Relaxed structures from a DFT study of gaseous MgO; name: magnesium monoxide

They can include metastable forms and fragments. An ion may have rearranged or come apart. Learned potentials proposed many of the starting structures.

The neutral form of MgO (1 Mg and 1 O atoms, singlet), relaxed in ωB97X-D3(BJ):
2
pbc="F F F"
Mg 0.923 0.116 0.131
O -0.923 -0.116 -0.131

The cation of MgO (1 Mg and 1 O atoms, charge +1, doublet), relaxed in ωB97X-D3(BJ):
2
pbc="F F F"
Mg 0.891 0.135 0.121
O -0.891 -0.135 -0.121

The anion of MgO (1 Mg and 1 O atoms, charge -1, doublet), relaxed in ωB97X-D3(BJ):
2
pbc="F F F"
Mg 0.876 0.133 0.119
O -0.876 -0.133 -0.119
